Relaxed structures: CrSCl

Sheets with different numbers of (001) layers were taken from layered CrSCl, stacked as in the bulk. Indices refer to the conventional cell of the ordered crystal (Pmmn). Each sheet stands free in vacuum, and its atoms and in-plane lattice relaxed.

CrSCl (Pmmn), spin-polarized, relaxed in vdW-DF (SIESTA):
{"group": "Pmmn", "origin": 2, "cell": {"a": 3.506, "b": 4.848, "c": 7.692}, "sites": [["Cl", "2b", 0.25, 0.75, 0.3517], ["Cr", "2a", 0.25, 0.25, 0.8639], ["S", "2b", 0.25, 0.75, 0.9194]]}

A sheet of CrSCl (Pmmn), 1 layer, spin-polarized, relaxed in r2SCAN+rVV10 (our DFT code):
6
Lattice="4.7516 0 0 0 3.4232 0 0 0 18.3444" pbc="T T F"
Cl 0 1.712 6.512
Cr 0 0 8.144
S 2.376 0 8.552
S 0 1.712 9.792
Cr 2.376 1.712 10.2
Cl 2.376 0 11.832

A sheet of CrSCl (Pmmn), 1 layer, spin-polarized, relaxed in rVV10 (our DFT code):
6
Lattice="4.78 0 0 0 3.4616 0 0 0 18.3444" pbc="T T F"
Cl 0 1.731 6.477
Cr 0 0 8.125
S 2.39 0 8.562
S 0 1.731 9.782
Cr 2.39 1.731 10.22
Cl 2.39 0 11.868

A sheet of CrSCl (Pmmn), 1 layer, spin-polarized, relaxed in vdW-DF (SIESTA):
6
Lattice="4.8253 0 0 0 3.493 0 0 0 18.3444" pbc="T T F"
Cl 0 1.747 6.447
Cr 0 0 8.114
S 2.413 0 8.56
S 0 1.747 9.785
Cr 2.413 1.747 10.23
Cl 2.413 0 11.897

A sheet of CrSCl (Pmmn), 2 layers, spin-polarized, relaxed in r2SCAN+rVV10 (our DFT code):
12
Lattice="4.7573 0 0 0 3.4279 0 0 0 25.6303" pbc="T T F"
Cl 0 1.714 6.49
Cr 0 0 8.121
S 2.379 0 8.522
S 0 1.714 9.769
Cr 2.379 1.714 10.168
Cl 2.379 0 11.792
Cl 0 1.714 13.838
Cr 0 0 15.462
S 2.379 0 15.861
S 0 1.714 17.108
Cr 2.379 1.714 17.51
Cl 2.379 0 19.14

A sheet of CrSCl (Pmmn), 2 layers, spin-polarized, relaxed in rVV10 (our DFT code):
12
Lattice="4.7867 0 0 0 3.4677 0 0 0 25.6303" pbc="T T F"
Cl 0 1.734 6.464
Cr 0 0 8.11
S 2.393 0 8.541
S 0 1.734 9.767
Cr 2.393 1.734 10.195
Cl 2.393 0 11.833
Cl 0 1.734 13.797
Cr 0 0 15.435
S 2.393 0 15.864
S 0 1.734 17.089
Cr 2.393 1.734 17.521
Cl 2.393 0 19.167

A sheet of CrSCl (Pmmn), 2 layers, spin-polarized, relaxed in vdW-DF (SIESTA):
12
Lattice="4.836 0 0 0 3.4996 0 0 0 25.6303" pbc="T T F"
Cl 0 1.75 6.233
Cr 0 0 7.898
S 2.418 0 8.335
S 0 1.75 9.568
Cr 2.418 1.75 10.003
Cl 2.418 0 11.664
Cl 0 1.75 13.966
Cr 0 0 15.628
S 2.418 0 16.062
S 0 1.75 17.295
Cr 2.418 1.75 17.732
Cl 2.418 0 19.397
